Relaxed point defects in InCdPS (I212121)

Each is one defect in a periodic cell, named by the atoms that it adds and removes. Nearby atoms may have rearranged, and its site needn't be the most stable one. Unless it was free, the lattice is the bulk crystal's, which may come from another functional.

One interstitial P atom (Cd12In12P13S12, charge -2, atomic moments summing to 0.6 μB), relaxed in r2SCAN:
49
Lattice="8.8052 2.9185 5.9957 8.8052 -2.9185 -5.9957 0 11.6741 0" pbc="T T T"
P 8.719 -1.389 -4.597
P 8.801 4.359 -4.539
S 6.317 7.325 -4.006
In 9.983 0.265 -3.226
In 4.381 -0.044 -2.973
In 7.347 3.012 -2.991
In 10.177 5.82 -3.02
In 7.746 8.872 -2.767
In 13.288 8.798 -2.645
S 11.271 10.32 -1.947
P 14.54 1.494 -1.575
S 5.771 4.368 -1.56
S 11.757 4.365 -1.603
P 14.863 7.06 -1.581
P 2.961 7.323 -1.613
P 8.706 1.556 -1.496
S 5.954 10.246 -1.499
P 2.976 1.276 -1.371
P 9.023 7.267 -1.332
Cd 13.018 0.111 -0.134
Cd 15.99 2.838 -0.068
Cd 7.345 5.834 -0.123
Cd 1.441 5.957 -0.15
Cd 10.253 2.902 -0.029
Cd 13.224 5.933 -0.019
Cd 4.382 8.716 -0.048
Cd 16.02 8.689 0.04
P 13.264 9.358 0.025
Cd 7.342 0.099 0.088
Cd 4.405 2.795 0.057
Cd 10.568 8.711 0.082
Cd 1.469 11.648 0.161
S 2.923 4.482 1.422
P 5.904 7.269 1.351
P 11.723 1.535 1.486
S 8.891 10.19 1.511
P 5.799 1.374 1.617
S 8.712 4.294 1.594
S 14.677 4.37 1.587
S 2.995 10.169 1.649
P 11.685 7.032 1.656
In 13.141 8.818 2.759
In 4.481 5.901 2.878
In 7.388 8.58 2.893
In 10.337 11.732 2.974
In 7.17 2.877 3.053
In 10.352 5.558 3.098
S 8.853 7.153 4.443
S 8.773 13.131 4.476

One interstitial Cd atom (Cd13In12P12S12, charge +2), relaxed in r2SCAN:
49
Lattice="8.8052 2.9185 5.9957 8.8052 -2.9185 -5.9957 0 11.6741 0" pbc="T T T"
P 8.857 4.411 -4.55
P 8.823 -1.427 -4.488
In 10.224 -0.006 -2.978
Cd 4.41 2.915 -2.999
In 7.647 2.916 -3.001
In 10.223 5.84 -3.02
In 7.468 8.756 -3
S 5.916 4.439 -1.596
S 11.73 4.362 -1.574
S 11.765 10.203 -1.559
P 2.887 1.431 -1.531
P 14.657 1.446 -1.505
P 8.821 7.261 -1.512
P 14.694 7.331 -1.484
P 2.898 7.352 -1.471
S 5.913 10.173 -1.53
P 8.855 1.422 -1.449
Cd 16.189 2.783 -0.071
Cd 13.154 5.925 -0.134
Cd 10.229 8.746 -0.083
Cd 7.362 0.03 0.01
Cd 13.206 0.053 -0.016
Cd 10.297 2.871 0.004
Cd 1.497 5.88 -0.006
Cd 4.401 8.702 0.012
Cd 16.167 8.72 -0.012
Cd 4.353 2.828 0.131
Cd 7.384 5.972 0.072
Cd 1.422 11.674 0.08
P 5.887 1.418 1.484
P 11.7 1.398 1.467
S 8.764 4.337 1.535
P 5.847 7.306 1.503
P 11.691 7.321 1.533
S 14.72 10.257 1.527
S 14.72 4.315 1.591
S 2.928 4.39 1.572
S 2.961 10.224 1.557
S 8.812 10.174 1.562
In 13.109 2.693 3.026
In 7.213 2.897 3
In 4.499 5.835 2.998
In 10.133 5.837 3
In 7.212 8.774 2.991
In 13.113 8.977 2.967
In 4.496 11.672 2.998
In 10.302 11.67 2.996
S 8.811 13.169 4.429
S 8.762 7.338 4.461

One interstitial In atom (Cd12In13P12S12, charge +3), relaxed in r2SCAN:
49
Lattice="8.8052 2.9185 5.9957 8.8052 -2.9185 -5.9957 0 11.6741 0" pbc="T T T"
P 8.852 4.392 -4.583
P 8.812 -1.407 -4.494
In 10.216 5.821 -3.061
In 10.234 -0.015 -2.975
In 7.727 2.885 -2.997
In 7.478 8.745 -3.012
S 5.863 4.383 -1.677
P 2.916 1.453 -1.589
S 11.703 4.34 -1.601
S 11.764 10.176 -1.566
P 14.629 1.429 -1.508
P 8.811 7.218 -1.533
P 2.872 7.348 -1.47
P 14.708 7.343 -1.509
S 5.932 10.13 -1.507
P 8.888 1.399 -1.421
Cd 13.055 6.001 -0.278
Cd 16.172 2.76 -0.101
Cd 10.19 8.75 -0.133
Cd 7.382 0.003 0.008
Cd 13.185 0.033 -0.023
Cd 10.308 2.874 0.024
Cd 1.491 5.849 -0.023
Cd 4.38 8.683 0.013
Cd 16.171 8.722 -0.022
Cd 7.363 5.966 0.06
Cd 1.396 11.673 0.086
Cd 4.326 2.802 0.178
P 5.899 1.396 1.463
P 11.691 1.376 1.47
S 8.729 4.318 1.513
P 5.827 7.286 1.491
S 2.948 10.226 1.533
S 14.727 10.259 1.505
S 2.913 4.382 1.566
P 11.693 7.294 1.561
S 8.82 10.139 1.559
S 14.706 4.312 1.672
In 13.202 5.816 2.936
In 13.129 2.599 3.044
In 7.185 2.884 2.999
In 4.491 5.817 2.988
In 10.053 5.815 2.988
In 7.193 8.755 2.971
In 13.111 9.041 2.954
In 4.493 11.664 2.97
In 10.28 11.662 2.994
S 8.809 13.181 4.421
S 8.736 7.326 4.456

One interstitial In atom (Cd12In13P12S12, charge +1), relaxed in r2SCAN:
49
Lattice="8.8052 2.9185 5.9957 8.8052 -2.9185 -5.9957 0 11.6741 0" pbc="T T T"
P 8.819 4.327 -4.554
P 8.899 -1.538 -4.549
In 7.499 2.646 -3.257
In 10.181 5.769 -3.032
In 7.503 8.7 -3.036
In 10.16 -0.111 -2.921
In 4.951 3.251 -2.579
S 5.88 10.118 -1.653
P 14.612 1.372 -1.629
P 3.087 1.474 -1.641
S 11.748 4.388 -1.581
P 8.767 1.376 -1.518
P 8.838 7.222 -1.496
P 2.672 7.577 -1.481
S 11.749 10.11 -1.526
P 14.726 7.316 -1.443
S 5.051 5.088 -0.851
Cd 16.276 2.577 -0.233
Cd 13.203 0.023 -0.053
Cd 10.255 2.85 -0.135
Cd 13.309 5.786 -0.054
Cd 1.487 5.864 -0.069
Cd 7.306 11.614 -0.083
Cd 1.608 0.031 -0.029
Cd 7.33 5.927 0.017
Cd 10.327 8.581 0.018
Cd 4.405 8.666 -0.006
Cd 16.205 8.73 -0.002
Cd 4.196 2.827 0.37
S 14.737 4.009 1.222
P 5.848 1.315 1.439
P 11.663 1.417 1.371
S 8.79 4.329 1.48
P 5.9 7.364 1.528
S 8.814 10.154 1.508
P 11.917 7.235 1.604
S 2.948 10.172 1.564
S 14.684 10.221 1.558
S 2.764 4.41 1.701
In 13.177 2.745 2.827
In 7.176 2.878 2.873
In 10.284 5.784 2.927
In 10.165 11.822 2.904
In 4.489 5.872 2.957
In 7.263 8.787 3.031
In 12.904 9.185 3.022
In 4.488 11.595 3.026
S 8.844 7.25 4.388
S 8.75 13.278 4.419

One interstitial In atom (Cd12In13P12S12, charge +2, atomic moments summing to 0.6 μB), relaxed in r2SCAN:
49
Lattice="8.8052 2.9185 5.9957 8.8052 -2.9185 -5.9957 0 11.6741 0" pbc="T T T"
P 8.795 4.391 -4.551
P 8.87 -1.483 -4.537
In 7.623 2.697 -3.192
In 10.198 5.802 -3.029
In 7.505 8.717 -3.025
In 10.191 -0.075 -2.944
In 4.804 3.04 -2.832
P 14.617 1.4 -1.575
P 3.052 1.469 -1.629
S 11.723 4.36 -1.597
S 5.893 10.124 -1.609
P 8.799 1.375 -1.471
P 8.864 7.256 -1.496
P 14.718 7.324 -1.485
P 2.723 7.491 -1.455
S 11.766 10.152 -1.545
S 5.398 4.835 -1.135
Cd 16.237 2.659 -0.181
Cd 13.231 5.838 -0.156
Cd 10.263 2.867 -0.077
Cd 1.545 0.025 0.016
Cd 13.207 0.026 -0.028
Cd 1.434 5.871 -0.045
Cd 4.396 8.669 -0.006
Cd 10.324 8.658 -0.016
Cd 16.149 8.75 -0.014
Cd 7.303 11.635 -0.04
Cd 7.41 5.968 0.061
Cd 4.246 2.864 0.297
S 14.654 4.101 1.345
P 5.855 1.365 1.448
P 11.638 1.375 1.394
S 8.781 4.323 1.514
P 5.866 7.322 1.499
S 8.811 10.145 1.519
S 2.953 10.189 1.548
S 2.8 4.423 1.641
P 11.871 7.234 1.605
S 14.687 10.24 1.567
In 13.118 2.645 2.899
In 7.179 2.882 2.93
In 4.488 5.844 2.96
In 10.225 5.791 2.955
In 7.231 8.768 2.99
In 12.974 9.124 3.046
In 4.487 11.626 2.996
In 10.186 11.752 2.95
S 8.8 7.277 4.4
S 8.769 13.246 4.433

S in place of one Cd atom (Cd11In12P12S13, charge +2), loosely relaxed in r2SCAN:
48
Lattice="8.8052 2.9185 5.9957 8.8052 -2.9185 -5.9957 0 11.6741 0" pbc="T T T"
P 9.023 -1.357 -4.726
P 8.813 4.363 -4.46
In 7.535 8.678 -3.139
In 10.368 0.088 -2.973
In 7.433 2.886 -2.993
In 10.276 5.801 -3.005
In 4.233 -0.1 -2.876
S 5.965 10.157 -1.656
S 5.831 4.331 -1.572
P 8.829 1.403 -1.52
P 14.645 1.403 -1.485
S 11.776 4.359 -1.513
P 2.926 7.328 -1.494
P 8.859 7.274 -1.539
S 11.753 10.199 -1.544
P 14.687 7.287 -1.443
P 2.719 1.555 -1.3
Cd 16.038 2.923 -0.067
Cd 7.318 5.9 -0.081
Cd 7.352 -0.002 -0.039
S 1.454 0.408 -0.049
Cd 10.269 2.858 -0.005
Cd 1.465 5.941 -0.002
Cd 4.429 8.695 -0.004
Cd 10.267 8.67 0.012
Cd 16.172 8.681 0.049
Cd 13.166 0.07 0.066
Cd 4.433 2.943 0.101
Cd 13.238 5.854 0.052
P 5.835 1.372 1.436
P 11.668 1.465 1.541
S 8.753 4.363 1.54
P 11.741 7.232 1.532
P 5.905 7.288 1.469
S 8.8 10.177 1.542
S 14.668 10.2 1.545
S 2.992 4.467 1.565
S 3.034 10.154 1.63
S 14.616 4.301 1.676
In 7.174 2.874 2.941
In 4.553 5.89 3.037
In 10.152 5.922 2.952
In 7.212 8.795 2.972
In 13.091 8.765 3.021
In 4.496 11.631 3.028
In 10.275 11.66 3.02
S 8.642 13.065 4.352
S 8.745 7.355 4.465

S in place of one In atom (Cd12In11P12S13, charge +1), relaxed in r2SCAN:
48
Lattice="8.8052 2.9185 5.9957 8.8052 -2.9185 -5.9957 0 11.6741 0" pbc="T T T"
P 8.805 -1.425 -4.486
P 8.708 4.305 -4.52
In 10.144 5.819 -3.097
In 7.293 2.915 -2.997
In 7.442 8.753 -3.002
In 10.142 0.015 -2.902
P 14.754 7.494 -1.722
S 11.724 4.394 -1.621
S 5.857 10.231 -1.597
P 2.93 1.444 -1.471
P 8.708 1.524 -1.473
P 14.674 1.453 -1.47
P 2.924 7.242 -1.501
P 8.808 7.261 -1.515
S 5.789 4.284 -1.439
S 11.657 10.346 -1.444
Cd 13.14 6.059 -0.21
Cd 10.29 8.703 -0.067
Cd 13.178 0.062 0.036
Cd 10.265 2.876 -0.021
Cd 16.136 2.89 0.027
Cd 1.458 5.875 0.017
Cd 7.335 5.862 -0.034
Cd 4.374 8.686 -0.043
Cd 16.177 8.781 0.029
Cd 7.368 11.636 -0.033
Cd 1.488 0.048 0.069
Cd 4.337 2.692 0.204
S 14.595 4.471 1.434
S 2.853 10.075 1.438
P 11.729 1.508 1.495
P 5.869 7.295 1.463
P 11.735 7.307 1.466
S 8.857 10.226 1.539
S 2.918 4.357 1.617
S 8.792 4.368 1.578
S 14.665 10.195 1.591
P 5.953 1.265 1.721
In 7.347 8.72 2.865
In 13.127 2.972 2.96
In 4.508 5.833 2.994
In 10.381 5.837 2.997
In 13.128 8.7 3.03
S 4.843 11.677 2.993
In 10.42 11.674 2.997
In 7.357 2.954 3.128
S 8.787 7.306 4.414
S 8.861 13.122 4.456

P in place of one Cd atom (Cd11In12P13S12, charge +3), loosely relaxed in r2SCAN:
48
Lattice="8.8052 2.9185 5.9957 8.8052 -2.9185 -5.9957 0 11.6741 0" pbc="T T T"
P 8.992 -1.573 -4.709
P 8.732 4.343 -4.532
In 7.463 8.656 -3.082
In 10.316 -0.02 -3.043
In 7.387 2.861 -3.005
In 10.025 5.776 -2.974
P 8.836 1.382 -1.59
S 11.723 4.461 -1.612
S 5.99 10.221 -1.648
P 14.58 1.482 -1.478
S 5.835 4.282 -1.522
P 8.804 7.318 -1.466
P 14.66 7.313 -1.499
S 11.714 10.17 -1.527
P 2.947 7.277 -1.45
P 2.779 1.328 -1.283
Cd 16.123 2.839 -0.064
Cd 10.236 2.892 -0.119
Cd 4.479 8.737 -0.13
Cd 7.453 0.017 -0.012
P 1.478 0.077 -0.002
Cd 13.131 0.073 0.027
Cd 1.447 5.895 0.013
Cd 7.242 5.921 -0.027
Cd 13.242 5.864 0.024
Cd 4.424 2.812 0.123
Cd 10.3 8.603 0.112
Cd 16.056 8.716 0.068
S 2.705 10.501 1.221
P 6.002 1.426 1.506
P 11.656 1.529 1.473
S 2.965 4.396 1.53
S 8.783 4.398 1.522
P 5.835 7.382 1.485
S 14.649 4.28 1.599
P 11.764 7.165 1.594
S 8.855 10.216 1.608
S 14.605 10.221 1.575
In 13.108 2.816 3.033
In 7.195 3.081 2.967
In 4.464 5.91 2.978
In 7.258 8.787 2.995
In 10.486 11.623 2.974
In 10.239 5.807 3.052
In 13.107 8.695 3.058
In 4.549 11.799 3.055
S 8.773 7.309 4.465
S 9.037 13.43 4.773

P in place of one Cd atom (Cd11In12P13S12, charge +2, atomic moments summing to 0.6 μB), loosely relaxed in r2SCAN:
48
Lattice="8.8052 2.9185 5.9957 8.8052 -2.9185 -5.9957 0 11.6741 0" pbc="T T T"
P 8.989 -1.575 -4.741
P 8.791 4.407 -4.493
In 10.311 -0.033 -3.054
In 7.474 8.666 -3.09
In 7.419 2.903 -3.011
In 10.178 5.863 -2.999
P 8.836 1.382 -1.592
S 11.75 4.442 -1.576
S 5.968 10.194 -1.64
P 14.59 1.463 -1.498
S 5.812 4.287 -1.534
P 2.932 7.334 -1.458
P 8.813 7.31 -1.484
S 11.726 10.175 -1.529
P 14.706 7.305 -1.445
P 2.731 1.329 -1.306
Cd 16.112 2.841 -0.076
Cd 10.248 2.873 -0.102
Cd 7.257 5.909 -0.058
P 1.449 0.024 -0.04
Cd 7.408 0.031 -0.026
Cd 13.143 0.07 0.027
Cd 1.449 5.937 0.011
Cd 4.43 8.756 -0.025
Cd 16.147 8.752 0.031
Cd 4.378 2.799 0.101
Cd 13.255 5.869 0.051
Cd 10.277 8.631 0.092
P 5.931 1.406 1.493
P 11.667 1.511 1.483
S 2.956 4.406 1.528
S 8.774 4.393 1.506
P 5.862 7.346 1.482
S 2.924 10.377 1.508
S 14.663 4.286 1.625
P 11.751 7.198 1.583
S 8.831 10.229 1.605
S 14.625 10.211 1.563
In 7.179 3.026 2.935
In 10.23 5.816 3.028
In 4.476 5.902 2.989
In 7.245 8.783 2.999
In 10.385 11.694 3.013
In 13.092 2.82 3.051
In 13.09 8.738 3.054
In 4.545 11.708 3.068
S 8.783 7.317 4.468
S 8.842 13.381 4.541

Cd in place of one S atom (Cd13In12P12S11, charge +2), relaxed in r2SCAN:
48
Lattice="8.8052 2.9185 5.9957 8.8052 -2.9185 -5.9957 0 11.6741 0" pbc="T T T"
P 8.837 4.371 -4.554
P 8.787 -1.444 -4.49
In 7.421 2.958 -3.066
In 10.176 0.013 -3.032
In 10.147 5.809 -2.988
In 4.38 5.864 -2.965
In 13.189 8.739 -3
In 7.435 8.753 -3.013
P 8.871 1.559 -1.556
S 5.913 4.374 -1.551
S 5.804 10.175 -1.603
S 11.753 10.264 -1.573
P 2.972 1.451 -1.485
P 14.657 1.477 -1.482
S 11.75 4.41 -1.549
P 2.984 7.273 -1.454
P 8.758 7.277 -1.488
P 14.673 7.338 -1.486
Cd 7.118 0.276 -0.435
Cd 10.452 8.541 -0.217
Cd 13.254 0.049 0.027
Cd 1.483 0.119 0.034
Cd 4.468 2.843 -0.037
Cd 10.302 2.891 0.027
Cd 16.106 2.851 0.034
Cd 1.544 5.863 0.037
Cd 7.345 5.875 0.045
Cd 16.19 8.74 0.015
Cd 13.171 5.915 0.054
Cd 4.376 8.724 0.055
P 11.731 1.42 1.461
P 5.84 7.269 1.495
P 11.733 7.371 1.544
P 5.957 1.39 1.563
S 3 4.311 1.55
S 8.844 4.399 1.579
S 14.649 4.394 1.551
S 2.893 10.214 1.576
S 14.704 10.209 1.562
Cd 7.75 11.207 2.398
In 13.073 2.904 2.95
In 7.305 3.009 3.048
In 4.447 5.82 3.018
In 10.394 5.84 3.021
In 10.443 11.608 3.002
In 7.136 8.498 3.195
S 8.844 7.261 4.504
S 8.841 13.192 4.459

Cd in place of one S atom (Cd13In12P12S11, charge +4), relaxed in r2SCAN:
48
Lattice="8.8052 2.9185 5.9957 8.8052 -2.9185 -5.9957 0 11.6741 0" pbc="T T T"
P 8.778 -1.471 -4.528
P 8.868 4.34 -4.516
In 10.154 -0.019 -3.054
In 7.46 2.943 -3.017
In 10.154 5.813 -2.978
In 4.407 5.853 -2.986
In 13.107 8.739 -3.049
In 7.443 8.759 -3.019
S 5.921 4.372 -1.56
S 11.768 4.413 -1.57
S 5.805 10.167 -1.624
S 11.748 10.253 -1.593
P 2.987 1.41 -1.539
P 8.879 1.495 -1.534
P 14.626 1.502 -1.504
P 8.757 7.282 -1.505
P 14.658 7.311 -1.506
P 2.965 7.213 -1.447
Cd 7.088 0.262 -0.423
Cd 10.491 8.489 -0.263
Cd 4.431 2.865 -0.112
Cd 13.265 0.011 -0.021
Cd 16.145 2.83 -0.019
Cd 10.282 2.912 -0.026
Cd 1.484 5.824 0.038
Cd 7.369 5.864 0.011
Cd 4.395 8.707 0.022
Cd 1.558 0.154 0.072
Cd 13.128 5.817 0.124
Cd 16.138 8.675 0.184
P 11.817 1.514 1.38
P 5.785 7.185 1.442
P 5.95 1.392 1.546
S 2.958 4.26 1.502
S 8.87 4.414 1.534
S 14.753 4.406 1.516
P 11.756 7.374 1.53
S 2.896 10.171 1.539
S 14.685 10.231 1.559
In 13.192 2.969 2.891
In 7.271 3.137 2.962
In 4.362 5.761 2.964
In 10.413 5.832 2.991
Cd 7.475 11.537 2.968
In 6.914 8.281 3.294
In 10.857 11.979 3.262
S 8.843 7.266 4.444
S 8.847 13.17 4.397

Cd in place of one S atom (Cd13In12P12S11, charge -2), loosely relaxed in r2SCAN:
48
Lattice="8.8052 2.9185 5.9957 8.8052 -2.9185 -5.9957 0 11.6741 0" pbc="T T T"
P 8.857 4.396 -4.64
P 8.723 -1.497 -4.407
In 10.179 0.047 -3.065
In 7.433 3.027 -3.11
In 10.223 5.808 -3.096
In 13.193 2.79 -2.974
In 7.35 8.632 -2.988
S 11.857 10.251 -1.764
P 8.843 1.597 -1.613
S 5.845 4.394 -1.623
S 11.73 4.406 -1.568
P 8.783 7.151 -1.558
S 5.857 10.209 -1.61
P 14.642 1.351 -1.509
P 2.984 1.527 -1.505
P 14.526 7.224 -1.378
P 3.06 7.429 -1.386
Cd 9.954 9.093 -0.455
Cd 7.805 11.391 -0.283
Cd 1.561 5.882 -0.085
Cd 16.125 8.685 -0.107
Cd 13.144 0.028 0.026
Cd 1.486 0.203 0.041
Cd 4.63 2.697 0.007
Cd 10.296 2.87 0.01
Cd 15.975 2.752 0.113
Cd 7.291 5.897 0.056
Cd 12.861 6.14 0.126
Cd 4.568 8.694 0.141
P 6.212 1.225 1.358
S 2.987 4.251 1.446
P 11.826 1.565 1.511
S 14.609 4.546 1.495
P 11.326 7.622 1.503
S 14.622 10.142 1.528
S 2.972 10.266 1.528
S 8.826 4.38 1.595
P 5.828 7.159 1.659
Cd 8.885 10.031 1.821
In 4.661 11.63 2.913
In 7.285 2.849 2.98
In 13.182 3.009 2.975
In 12.997 8.805 3.019
In 10.407 11.797 3.047
In 10.305 5.915 3.056
In 7.207 8.584 3.222
S 8.83 13.267 4.564
S 8.791 7.103 4.712

Cd in place of one S atom (Cd13In12P12S11, charge +3, atomic moments summing to 0.5 μB), relaxed in r2SCAN:
48
Lattice="8.8052 2.9185 5.9957 8.8052 -2.9185 -5.9957 0 11.6741 0" pbc="T T T"
P 8.783 -1.454 -4.508
P 8.843 4.353 -4.538
In 10.17 -0.002 -3.044
In 7.433 2.944 -3.043
In 10.147 5.81 -2.99
In 4.39 5.854 -2.979
In 7.44 8.76 -3.013
S 5.917 4.373 -1.556
S 11.759 4.419 -1.561
S 5.811 10.175 -1.605
S 11.757 10.259 -1.587
P 2.976 1.441 -1.501
P 8.876 1.528 -1.547
P 14.634 1.499 -1.482
P 2.967 7.239 -1.453
P 8.757 7.277 -1.497
P 14.688 7.353 -1.51
Cd 7.132 0.255 -0.398
Cd 10.479 8.51 -0.251
Cd 4.47 2.845 -0.065
Cd 13.254 0.033 0.01
Cd 1.504 0.13 0.038
Cd 16.126 2.849 0.013
Cd 10.29 2.907 0.001
Cd 1.514 5.837 0.044
Cd 7.361 5.865 0.03
Cd 4.371 8.731 0.029
Cd 13.178 5.873 0.065
Cd 16.173 8.731 0.093
P 11.759 1.463 1.428
S 2.988 4.285 1.528
S 14.686 4.39 1.543
P 5.801 7.23 1.453
P 11.757 7.366 1.522
P 5.97 1.392 1.567
S 8.851 4.402 1.566
S 2.891 10.201 1.559
S 14.692 10.223 1.567
Cd 7.684 11.32 2.674
In 13.114 2.926 2.941
In 7.28 3.069 3.028
In 4.407 5.798 2.995
In 10.409 5.836 2.999
In 4.354 11.666 2.964
In 10.581 11.766 3.104
In 7.023 8.397 3.224
S 8.843 7.266 4.463
S 8.806 13.195 4.454

Cd in place of one S atom (Cd13In12P12S11, charge +1, atomic moments summing to 0.5 μB), loosely relaxed in r2SCAN:
48
Lattice="8.8052 2.9185 5.9957 8.8052 -2.9185 -5.9957 0 11.6741 0" pbc="T T T"
P 8.863 4.413 -4.557
P 8.759 -1.433 -4.467
In 7.449 3.002 -3.078
In 10.169 -0.004 -3.003
In 10.17 5.838 -2.977
In 7.413 8.74 -3.01
In 13.217 2.85 -2.94
In 4.345 5.877 -2.945
In 13.28 8.707 -2.939
S 5.893 4.36 -1.554
S 5.759 10.152 -1.607
S 11.757 10.241 -1.559
P 14.66 1.432 -1.473
P 8.878 1.585 -1.55
S 11.732 4.408 -1.531
P 2.949 7.321 -1.475
P 8.747 7.278 -1.472
P 14.676 7.253 -1.453
P 2.984 1.475 -1.446
Cd 7.033 0.329 -0.566
Cd 10.409 8.557 -0.16
Cd 13.255 0.025 0.05
Cd 4.499 2.817 0.041
Cd 16.092 2.863 0.016
Cd 1.518 5.867 -0.005
Cd 7.307 5.867 0.044
Cd 16.181 8.712 -0.046
Cd 1.495 0.14 0.082
Cd 10.296 2.912 0.062
Cd 13.164 5.931 0.075
Cd 4.351 8.678 0.097
P 11.795 1.489 1.458
S 2.955 4.29 1.549
P 5.762 7.172 1.515
P 6.023 1.344 1.576
S 8.84 4.413 1.606
S 14.682 4.418 1.571
P 11.708 7.36 1.574
S 2.923 10.243 1.608
S 14.705 10.174 1.57
Cd 7.959 11.043 2.004
In 13.084 2.96 2.958
In 7.175 8.58 2.988
In 10.429 11.727 2.989
In 7.337 2.967 3.069
In 10.372 5.861 3.079
S 8.789 7.276 4.485
S 8.866 13.235 4.534

Cd in place of one S atom (Cd13In12P12S11, charge -1, atomic moments summing to 0.5 μB), loosely relaxed in r2SCAN:
48
Lattice="8.8052 2.9185 5.9957 8.8052 -2.9185 -5.9957 0 11.6741 0" pbc="T T T"
P 8.831 4.359 -4.631
P 8.747 -1.471 -4.42
In 10.21 0.084 -3.092
In 7.392 2.986 -3.105
In 10.21 5.775 -3.101
In 7.364 8.653 -3.012
S 11.869 10.273 -1.793
P 8.828 1.57 -1.624
S 5.849 4.404 -1.622
S 11.731 4.383 -1.566
P 8.777 7.148 -1.589
S 5.849 10.207 -1.632
P 14.647 1.368 -1.507
P 2.971 1.526 -1.516
P 14.517 7.286 -1.351
P 3.081 7.359 -1.34
Cd 10.012 9.056 -0.542
Cd 7.757 11.399 -0.281
Cd 13.128 0.047 0.014
Cd 1.486 0.204 0.037
Cd 4.619 2.708 -0.011
Cd 10.256 2.857 0.005
Cd 1.563 5.846 -0.029
Cd 7.303 5.91 0.05
Cd 16.121 8.713 -0.045
Cd 15.984 2.761 0.112
Cd 12.863 6.099 0.114
Cd 4.567 8.73 0.138
P 6.195 1.229 1.344
P 11.713 1.47 1.525
S 3.062 4.3 1.473
S 14.55 4.497 1.499
P 11.336 7.62 1.487
S 14.608 10.178 1.528
S 2.954 10.251 1.529
S 8.809 4.381 1.589
P 5.932 7.284 1.657
Cd 8.964 9.969 1.737
In 4.645 11.634 2.888
In 7.265 2.851 2.969
In 13.105 2.952 2.964
In 4.481 5.791 3.017
In 10.303 5.912 3.036
In 13.015 8.789 2.997
In 10.41 11.739 3.213
In 7.242 8.681 3.344
S 8.814 13.245 4.561
S 8.8 7.127 4.702

Cd in place of one P atom (Cd13In12P11S12, charge +1), relaxed in r2SCAN:
48
Lattice="8.8052 2.9185 5.9957 8.8052 -2.9185 -5.9957 0 11.6741 0" pbc="T T T"
Cd 8.745 -1.467 -4.548
P 8.781 4.397 -4.444
In 10.328 0.247 -3.155
In 7.188 8.523 -3.113
In 7.445 2.962 -2.901
In 10.135 5.835 -2.915
In 13.271 8.805 -2.925
S 11.692 10.288 -1.589
P 8.836 1.456 -1.485
S 5.833 4.38 -1.518
S 11.732 4.399 -1.504
P 2.928 7.343 -1.462
P 8.72 7.308 -1.484
P 14.638 7.289 -1.466
S 5.844 10.194 -1.545
P 14.693 1.43 -1.385
P 2.923 1.543 -1.442
Cd 1.723 11.413 -0.253
Cd 15.907 3.249 -0.223
Cd 10.231 8.725 -0.055
Cd 7.322 0.068 -0.036
Cd 10.242 2.879 0.023
Cd 7.293 5.908 0.039
Cd 13.124 0.043 0.063
Cd 4.43 2.884 0.092
Cd 13.167 5.928 0.058
Cd 1.502 5.998 0.082
Cd 16.083 8.646 0.06
Cd 4.411 8.698 0.059
P 5.877 1.434 1.53
P 11.715 1.515 1.533
P 11.616 7.27 1.497
S 14.429 10.011 1.529
S 8.825 10.263 1.538
S 8.745 4.36 1.597
S 3.144 4.597 1.55
P 5.92 7.362 1.556
S 2.895 10.233 1.638
S 14.673 4.406 1.65
In 7.235 2.911 3.028
In 10.269 5.815 3.001
In 7.284 8.876 2.982
In 10.365 11.666 2.984
In 13.107 2.912 3.063
In 4.584 5.947 3.106
In 12.973 8.652 3.074
S 8.844 7.409 4.46
S 8.757 13.073 4.46

Cd in place of one P atom (Cd13In12P11S12, charge +3), loosely relaxed in r2SCAN:
48
Lattice="8.8052 2.9185 5.9957 8.8052 -2.9185 -5.9957 0 11.6741 0" pbc="T T T"
P 8.827 4.408 -4.535
Cd 7.799 -0.342 -3.41
In 7.416 3.079 -3.012
In 10.176 5.822 -2.986
In 7.372 8.626 -3.012
In 10.626 0.306 -2.715
S 11.699 4.314 -1.578
S 5.801 10.201 -1.569
P 8.728 1.434 -1.535
P 14.618 1.361 -1.512
P 2.883 1.53 -1.468
S 5.864 4.391 -1.535
P 2.939 7.31 -1.496
P 8.838 7.314 -1.5
P 14.659 7.25 -1.493
S 11.787 10.183 -1.533
Cd 15.965 3.021 -0.325
Cd 1.668 11.443 -0.259
Cd 13.143 5.857 -0.073
Cd 4.469 2.812 -0.009
Cd 10.233 2.902 0.049
Cd 1.484 5.932 -0.006
Cd 7.312 5.946 -0.031
Cd 10.305 8.644 0.032
Cd 16.09 8.653 -0.003
Cd 4.335 8.687 0.068
Cd 7.327 11.62 0.056
Cd 13.211 11.715 0.104
P 5.907 1.433 1.477
P 11.67 1.446 1.483
S 3.013 4.407 1.505
S 8.759 4.407 1.541
P 11.782 7.246 1.499
P 5.88 7.327 1.485
S 8.835 10.166 1.544
S 14.721 4.32 1.622
S 14.657 10.163 1.555
S 2.888 10.263 1.6
In 7.268 2.908 2.961
In 12.99 2.911 3.018
In 10.319 5.841 2.954
In 4.539 5.872 2.989
In 13.095 8.734 3.025
In 7.26 8.775 2.982
In 10.329 11.629 2.99
In 4.545 11.664 2.987
S 8.842 7.326 4.44
S 8.75 13.089 4.429
